Relaxed structures: I4/mmm In(101) on P63mc Ru7B3(10-10)

11 cells of In(101) on 3 of Ru7B3(10-10), with [15-1] along [1-213]; the film is strained by +2.8% and −2.5% in the plane and +0.1% along its normal. The learned potential PET-MAD placed the film on the substrate, for up to three pairs of terminations. DFT then relaxed up to 6 Å on each side of the interface, with the rest of the substrate held and the rest of the film rigid, and the same atoms of each slab alone.

The interface (B36In55Ru84), relaxed in r2SCAN+rVV10:
175
Lattice="4.6995 7.4536 0 -9.3991 7.4536 0 0 0 38.4" pbc="T T F"
Ru -0.206 3.723 7.187
Ru -4.905 11.177 7.187
Ru -0.206 11.177 7.187
Ru -1.56 1.412 7.416
B 1.051 2.009 7.446
B -3.657 5.44 7.44
B 1.043 5.44 7.44
Ru -6.264 6.035 7.412
Ru -1.564 6.035 7.412
Ru 3.136 6.035 7.412
Ru -6.259 8.865 7.416
Ru -1.56 8.865 7.416
B -3.649 9.462 7.446
B 1.051 9.462 7.446
B -3.657 12.893 7.44
Ru -8.523 7.452 8.057
Ru -3.824 7.452 8.057
Ru 0.876 7.452 8.057
Ru -2.505 3.724 8.333
Ru 2.194 3.724 8.333
Ru -2.505 11.177 8.333
B -5.853 7.448 8.838
B -1.153 7.448 8.838
B 3.547 7.448 8.838
Ru -0.043 2.343 9.353
Ru -4.743 5.108 9.351
Ru -0.043 5.108 9.351
Ru -4.742 9.796 9.353
Ru -0.043 9.796 9.353
Ru -4.743 12.562 9.351
Ru -7.107 6.022 9.909
Ru -2.407 6.022 9.909
Ru 2.293 6.022 9.909
Ru -7.104 8.882 9.907
Ru -2.405 8.882 9.907
Ru 2.295 8.882 9.907
B -3.38 3.728 10.31
B 1.32 3.729 10.31
B -3.38 11.182 10.31
Ru -9.395 7.453 10.656
Ru -4.695 7.453 10.656
Ru 0.004 7.453 10.656
Ru -1.535 3.726 11.295
Ru -6.234 11.18 11.295
Ru -1.535 11.18 11.295
B -1.106 1.61 11.583
B -5.805 5.843 11.583
B -1.105 5.843 11.583
B 3.594 5.843 11.583
B -5.805 9.064 11.583
B -1.106 9.064 11.583
Ru 0.83 2.366 12.017
Ru -3.87 5.087 12.017
Ru 0.83 5.087 12.017
Ru -3.87 9.82 12.017
Ru 0.83 9.82 12.017
Ru -3.87 12.541 12.017
Ru -7.044 7.454 12.247
Ru -2.345 7.454 12.247
Ru 2.355 7.454 12.247
Ru -9.394 7.454 13.358
Ru -4.694 7.454 13.358
Ru 0.005 7.454 13.358
Ru -1.515 2.378 13.608
Ru -6.222 5.076 13.61
Ru -1.514 5.083 13.603
Ru 3.202 5.082 13.599
Ru -6.21 9.829 13.595
Ru -1.502 9.829 13.609
B -3.444 5.851 14.025
B 1.268 5.863 14.024
B -3.434 9.048 14.018
B -8.14 9.056 14.027
B 1.244 9.062 14.027
B -3.463 13.3 14.027
Ru -3.853 3.726 14.338
Ru 0.851 3.733 14.323
Ru -3.835 11.174 14.324
Ru -7.071 7.437 14.963
Ru -2.348 7.453 14.961
Ru 2.35 7.473 14.957
B -1.007 3.74 15.295
B -5.685 11.177 15.273
B -1.012 11.187 15.324
Ru -0.028 1.428 15.717
Ru -4.744 6.037 15.709
Ru -0.028 6.066 15.725
Ru -4.732 8.842 15.7
Ru -0.027 8.876 15.733
Ru -4.726 13.495 15.743
Ru -2.375 2.373 16.294
Ru -2.364 5.107 16.306
Ru 2.316 5.086 16.256
Ru -7.063 9.823 16.267
Ru -2.382 9.796 16.3
Ru -2.374 12.544 16.323
B -3.504 7.406 16.846
B 1.209 7.482 16.849
B -8.241 7.441 16.879
Ru -0.092 3.77 17.21
Ru -4.763 11.142 17.189
Ru -0.11 11.176 17.246
Ru -6.182 7.439 17.543
Ru -1.468 7.463 17.577
Ru 3.249 7.502 17.587
B -5.809 12.839 17.925
B -1.194 2.123 18.048
B -1.225 5.404 18.117
B -6.034 9.49 18.149
B -1.232 9.53 18.092
B -5.997 5.368 18.164
Ru 0.836 1.489 18.272
Ru -3.972 6.011 18.317
Ru 0.807 6.053 18.303
Ru -3.983 8.838 18.29
Ru 0.793 8.882 18.341
Ru -3.906 13.526 18.409
Ru 2.267 3.79 18.538
Ru -2.41 3.752 18.691
Ru -2.481 11.13 18.713
In -0.02 11.058 20.136
In 0.154 3.841 20.183
In 3.052 6.007 20.212
In -4.987 10.666 20.184
In -5.256 7.403 20.281
In -1.948 1.602 20.406
In -2.304 8.88 20.433
In -2.389 5.758 20.57
In 0.202 7.356 20.574
In -8.42 7.874 20.659
In -2.647 12.631 20.876
In -5.551 10.206 23.128
In 0.839 4.112 23.158
In 3.409 6.112 23.212
In 0.043 10.903 23.188
In -1.688 2.057 23.342
In -5.118 6.863 23.251
In -2.558 8.905 23.387
In -2.114 5.475 23.454
In 0.486 7.499 23.457
In -8.089 8.285 23.483
In -3.045 12.234 23.614
In -0.623 0.56 25.997
In -1.051 3.948 25.997
In -4.041 5.304 25.997
In 1.513 5.981 25.997
In -7.032 6.659 25.997
In -1.478 7.337 25.997
In -4.469 8.692 25.997
In 1.085 9.369 25.997
In -7.459 10.047 25.997
In -1.905 10.725 25.997
In -4.896 12.08 25.997
In 0.071 2.395 28.63
In -2.919 3.75 28.63
In 2.635 4.428 28.63
In -5.91 5.105 28.63
In -0.356 5.783 28.63
In -3.347 7.138 28.63
In 2.207 7.816 28.63
In -6.337 8.493 28.63
In -0.783 9.171 28.63
In -3.774 10.526 28.63
In -4.201 13.914 28.63
In -1.811 2.176 31.335
In 0.752 4.209 31.335
In -2.238 5.564 31.335
In 3.316 6.242 31.335
In -5.229 6.919 31.335
In 0.325 7.597 31.335
In -8.22 8.275 31.335
In -2.666 8.952 31.335
In -5.656 10.307 31.335
In -0.102 10.985 31.335
In -3.093 12.34 31.335

The strained slab of I4/mmm In(101) alone (In55), relaxed in r2SCAN+rVV10:
55
Lattice="4.6995 7.4536 0 -9.3991 7.4536 0 0 0 24" pbc="T T F"
In 0.238 2.378 6.684
In -2.745 3.738 6.689
In -5.736 5.09 6.676
In -0.188 5.768 6.679
In -3.174 7.13 6.676
In 2.379 7.798 6.682
In -6.173 8.475 6.675
In -0.606 9.162 6.682
In -3.61 10.51 6.677
In -6.602 11.868 6.683
In -4.032 13.895 6.675
In -1.673 2.135 9.376
In 0.885 4.177 9.376
In -2.106 5.537 9.377
In 3.457 6.207 9.375
In -5.09 6.884 9.368
In 0.46 7.563 9.372
In -8.074 8.238 9.373
In -2.531 8.925 9.372
In -5.52 10.278 9.372
In 0.034 10.952 9.377
In -2.956 12.304 9.37
In -0.553 0.563 11.987
In -0.981 3.951 11.987
In -3.971 5.306 11.987
In 1.583 5.984 11.987
In -6.962 6.661 11.987
In -1.408 7.339 11.987
In -4.399 8.694 11.987
In 1.155 9.372 11.987
In -7.389 10.049 11.987
In -1.835 10.727 11.987
In -4.826 12.082 11.987
In 0.141 2.397 14.619
In -2.849 3.752 14.619
In 2.704 4.43 14.619
In -5.84 5.108 14.619
In -0.286 5.785 14.619
In -3.277 7.14 14.619
In 2.277 7.818 14.619
In -6.267 8.496 14.619
In -0.713 9.173 14.619
In -3.704 10.528 14.619
In -4.131 13.916 14.619
In -1.741 2.179 17.325
In 0.822 4.211 17.325
In -2.168 5.567 17.325
In 3.386 6.244 17.325
In -5.159 6.922 17.325
In 0.395 7.599 17.325
In -8.15 8.277 17.325
In -2.596 8.955 17.325
In -5.586 10.31 17.325
In -0.032 10.987 17.325
In -3.023 12.343 17.325

The interface (B36In55Ru84), relaxed in r2SCAN+rVV10:
175
Lattice="4.6995 7.4536 0 -9.3991 7.4536 0 0 0 38.4" pbc="T T F"
Ru -1.518 1.348 7.114
Ru -6.221 6.097 7.113
Ru -1.521 6.097 7.113
Ru 3.178 6.097 7.113
Ru -6.218 8.801 7.114
Ru -1.518 8.801 7.114
B 1.238 2.057 7.407
B -3.464 5.39 7.4
B 1.236 5.39 7.4
B -3.461 9.511 7.407
B 1.238 9.511 7.407
B -3.464 12.844 7.4
Ru -8.485 7.45 7.708
Ru -3.786 7.45 7.708
Ru 0.914 7.45 7.708
Ru -2.415 3.725 8.222
Ru 2.284 3.725 8.222
Ru -2.415 11.179 8.222
B -5.793 7.449 8.564
B -1.093 7.449 8.564
B 3.606 7.449 8.564
Ru -0.052 2.34 9.031
Ru -4.752 5.108 9.03
Ru -0.052 5.108 9.03
Ru -4.752 9.794 9.031
Ru -0.052 9.794 9.031
Ru -4.752 12.562 9.03
Ru -7.084 6.034 9.594
Ru -2.384 6.034 9.594
Ru 2.315 6.034 9.594
Ru -7.082 8.869 9.592
Ru -2.382 8.869 9.592
Ru 2.317 8.869 9.592
B -3.454 3.726 10.055
B 1.246 3.726 10.055
B -3.454 11.18 10.055
Ru -9.379 7.453 10.388
Ru -4.679 7.453 10.388
Ru 0.02 7.453 10.388
Ru -1.513 3.725 10.948
Ru -6.213 11.179 10.948
Ru -1.513 11.179 10.948
B -1.1 1.609 11.298
B -5.8 5.843 11.297
B -1.101 5.843 11.297
B 3.599 5.843 11.297
B -5.8 9.062 11.298
B -1.1 9.062 11.298
Ru 0.839 2.356 11.719
Ru -3.859 5.098 11.717
Ru 0.84 5.098 11.717
Ru -3.86 9.81 11.719
Ru 0.839 9.81 11.719
Ru -3.859 12.551 11.717
Ru -7.044 7.454 11.952
Ru -2.345 7.454 11.952
Ru 2.355 7.454 11.952
Ru -9.394 7.454 13.063
Ru -4.694 7.454 13.063
Ru 0.005 7.454 13.063
Ru -1.52 2.366 13.293
Ru -6.219 5.087 13.293
Ru -1.52 5.087 13.293
Ru 3.18 5.087 13.293
Ru -6.219 9.82 13.293
Ru -1.52 9.82 13.293
B -3.46 5.847 13.735
B 1.261 5.859 13.732
B -3.439 9.047 13.733
B 1.235 9.062 13.736
B -3.457 13.31 13.747
B -8.158 9.052 13.754
Ru 0.84 3.72 14.049
Ru -3.845 11.188 14.042
Ru -3.86 3.73 14.056
Ru -2.346 7.432 14.67
Ru -7.066 7.451 14.697
Ru 2.357 7.473 14.655
B -1.099 3.724 14.935
B -5.787 11.155 14.908
B -1.089 11.201 14.942
Ru -4.733 6.026 15.443
Ru -0.024 6.083 15.418
Ru -4.734 8.827 15.417
Ru -0.021 1.407 15.484
Ru -0.036 8.853 15.453
Ru -4.712 13.527 15.486
Ru 2.316 5.103 15.93
Ru -2.391 9.791 15.938
Ru -2.396 2.358 15.977
Ru -2.365 5.101 16.01
Ru -7.057 9.8 16.007
Ru -2.366 12.558 16.025
B -3.522 7.41 16.553
B 1.198 7.556 16.569
B -8.235 7.474 16.653
Ru -0.053 3.806 16.808
Ru -4.73 11.126 16.762
Ru -0.038 11.192 16.835
Ru -6.188 7.441 17.329
Ru -1.511 7.407 17.316
Ru 3.164 7.491 17.372
B -1.051 2.115 17.608
B -5.72 12.836 17.586
B -1.106 9.532 17.667
B -5.898 5.34 17.921
B -5.903 9.552 17.924
B -1.209 5.351 17.956
Ru 0.869 6.017 17.968
Ru -3.9 8.883 18.021
Ru -3.874 5.947 18.068
Ru 0.88 1.548 18.152
Ru -2.513 3.649 18.247
Ru 2.19 3.818 18.188
Ru -2.525 11.098 18.197
Ru -3.819 13.419 18.174
Ru 0.758 8.862 18.257
Ru -4.919 11.078 19.365
Ru -0.175 3.983 19.475
Ru -0.235 11.203 19.464
In 3.126 6.008 19.929
In -1.942 8.811 19.945
In -1.374 1.525 19.959
In -5.069 7.351 20.048
In 0.035 6.633 20.395
In -8.01 7.548 20.401
In -2.74 5.162 20.53
In -2.702 12.191 20.632
In -7.305 10.413 20.737
In 0.793 9.415 21.227
In -4.411 9.843 21.74
In -0.23 4.104 22.293
In -5.188 4.258 22.594
In 3.25 6.308 22.901
In -1.996 8.896 23.212
In -5.443 7.367 23.297
In -8.441 8.268 23.31
In 0.382 6.983 23.42
In -1.963 1.952 23.471
In -2.659 5.781 23.498
In -3.442 12.46 23.557
In -6.535 10.801 23.676
In -0.6 2.848 26.093
In -3.591 4.203 26.093
In 1.963 4.881 26.093
In -6.581 5.559 26.093
In -1.027 6.236 26.093
In -4.018 7.591 26.093
In 1.536 8.269 26.093
In -7.009 8.947 26.093
In -1.454 9.624 26.093
In -4.445 10.979 26.093
In -4.872 14.367 26.093
In 1.269 3.047 28.725
In -1.722 4.402 28.725
In -4.713 5.757 28.725
In 0.842 6.435 28.725
In -7.703 7.112 28.725
In -2.149 7.79 28.725
In 3.405 8.467 28.725
In -5.14 9.145 28.725
In 0.414 9.823 28.725
In -2.576 11.178 28.725
In -5.567 12.533 28.725
In 0.588 1.232 31.431
In -2.403 2.588 31.431
In 0.16 4.62 31.431
In -2.83 5.976 31.431
In 2.724 6.653 31.431
In -5.821 7.331 31.431
In -0.267 8.008 31.431
In -3.257 9.364 31.431
In -6.248 10.719 31.431
In -0.694 11.396 31.431
In -3.685 12.752 31.431

The interface (B36In55Ru84), relaxed in r2SCAN+rVV10:
175
Lattice="4.6995 7.4536 0 -9.3991 7.4536 0 0 0 38.4" pbc="T T F"
Ru -2.777 3.712 6.872
Ru 1.922 3.712 6.872
Ru -2.777 11.166 6.872
Ru -0.363 3.729 7.596
Ru -5.063 11.182 7.596
Ru -0.363 11.182 7.596
Ru -1.617 1.491 8.005
B 1.013 2.025 8.012
B -3.686 5.42 8.01
B 1.014 5.42 8.01
Ru -6.323 5.961 8.004
Ru -1.623 5.961 8.004
Ru 3.076 5.961 8.004
Ru -6.316 8.945 8.005
Ru -1.617 8.945 8.005
B -3.686 9.479 8.012
B 1.013 9.479 8.012
B -3.686 12.874 8.01
Ru -8.567 7.453 8.694
Ru -3.867 7.453 8.694
Ru 0.832 7.453 8.694
Ru -2.37 3.727 9.332
Ru 2.33 3.727 9.332
Ru -2.37 11.181 9.332
B -5.876 7.449 9.45
B -1.176 7.449 9.45
B 3.523 7.449 9.45
Ru 0.001 2.327 9.938
Ru -4.699 5.122 9.936
Ru 0.001 5.122 9.936
Ru -4.699 9.781 9.938
Ru 0.001 9.781 9.938
Ru -4.699 12.576 9.936
Ru -7.073 6.054 10.555
Ru -2.373 6.054 10.555
Ru 2.326 6.054 10.555
Ru -7.071 8.85 10.552
Ru -2.371 8.85 10.552
Ru 2.329 8.85 10.552
B -3.499 3.728 11.087
B 1.201 3.728 11.087
B -3.499 11.181 11.087
Ru -9.37 7.454 11.29
Ru -4.671 7.454 11.29
Ru 0.029 7.454 11.29
Ru -1.477 3.726 11.918
Ru -6.177 11.179 11.918
Ru -1.477 11.179 11.918
B -1.105 1.607 12.249
B -5.805 5.847 12.249
B -1.105 5.847 12.249
B 3.594 5.847 12.249
B -5.805 9.06 12.249
B -1.105 9.06 12.249
Ru 0.83 2.366 12.688
Ru -3.87 5.087 12.688
Ru 0.83 5.087 12.688
Ru -3.87 9.82 12.688
Ru 0.83 9.82 12.688
Ru -3.87 12.541 12.688
Ru -7.044 7.454 12.918
Ru -2.345 7.454 12.918
Ru 2.355 7.454 12.918
Ru 0.001 0.003 13.993
Ru -4.701 7.446 14.014
Ru -0.005 7.463 14.02
Ru 3.174 5.097 14.238
Ru -6.236 9.823 14.235
Ru -1.519 2.36 14.278
Ru -6.226 5.07 14.253
Ru -1.508 5.105 14.279
Ru -1.51 9.806 14.272
B -3.447 5.853 14.701
B 1.24 5.863 14.71
B -3.445 9.043 14.687
B -8.165 9.061 14.672
B 1.203 9.081 14.721
B -3.473 13.301 14.685
Ru 0.822 3.741 15.015
Ru -3.863 11.162 15.039
Ru -3.856 3.734 15.056
Ru -7.085 7.453 15.622
Ru -2.339 7.462 15.637
Ru 2.334 7.486 15.626
B -5.837 11.175 15.884
B -1.134 11.155 15.938
B -1.109 3.752 15.96
Ru -0.025 1.434 16.412
Ru -4.727 6.072 16.379
Ru -4.742 8.815 16.369
Ru -4.725 13.518 16.412
Ru -0.008 6.111 16.46
Ru -0.016 8.842 16.467
Ru 2.325 5.116 16.885
Ru -7.086 9.785 16.877
Ru -2.401 12.568 16.907
Ru -2.361 2.366 16.994
Ru -2.388 5.157 17.017
Ru -2.426 9.757 17.008
B -8.278 7.462 17.557
B -3.487 7.486 17.552
B 1.262 7.515 17.565
Ru -4.776 11.146 17.692
Ru 0.049 3.767 17.784
Ru -0.084 11.218 17.759
Ru -6.24 7.441 18.138
Ru 3.26 7.508 18.232
B -0.828 2.034 18.449
B -0.87 5.498 18.476
Ru -1.58 7.451 18.495
B -0.994 9.485 18.485
B -5.756 12.836 18.456
B -5.958 5.356 18.604
B -6.108 9.603 18.656
Ru -4.041 6.061 19.004
Ru -4.167 8.876 19.024
Ru 1.052 6.019 19.062
Ru 0.842 8.906 19.14
Ru -3.86 13.457 19.066
Ru -8.317 8.936 19.156
In -2.565 3.89 19.629
In -2.897 11.055 19.828
In 0.624 3.777 20.574
In 3.276 5.434 20.828
In 3.025 8.585 20.789
In -2.988 7.541 21.043
In -6.058 9.461 21.04
In -5.786 5.96 21.071
In -0.064 7.177 21.15
In -0.393 10.312 21.194
In -8.357 7.367 21.443
In -1.505 3.492 22.848
In -5.44 11.4 23.437
In -2.541 9.9 23.545
In 1.053 5.254 23.628
In 3.459 7.446 23.581
In -5.09 7.943 23.62
In 1.269 2.028 23.709
In -4.371 4.553 23.68
In -1.897 6.557 23.658
In 0.616 8.738 23.772
In -2.753 13.091 23.787
In -0.248 1.327 26.351
In -3.238 2.682 26.351
In -0.675 4.715 26.351
In -3.666 6.07 26.351
In 1.888 6.748 26.351
In -6.656 7.426 26.351
In -1.102 8.103 26.351
In -4.093 9.458 26.351
In -7.084 10.814 26.351
In -1.529 11.491 26.351
In -4.52 12.847 26.351
In 0.447 3.162 28.983
In -2.544 4.517 28.983
In 3.01 5.194 28.983
In -5.534 5.872 28.983
In 0.02 6.55 28.983
In -8.525 7.227 28.983
In -2.971 7.905 28.983
In 2.583 8.582 28.983
In -5.962 9.26 28.983
In -0.408 9.938 28.983
In -3.398 11.293 28.983
In -1.435 2.943 31.689
In -4.426 4.298 31.689
In 1.128 4.976 31.689
In -1.863 6.331 31.689
In 3.691 7.009 31.689
In -4.853 7.686 31.689
In 0.701 8.364 31.689
In -7.844 9.041 31.689
In -2.29 9.719 31.689
In -5.28 11.074 31.689
In -2.717 13.107 31.689
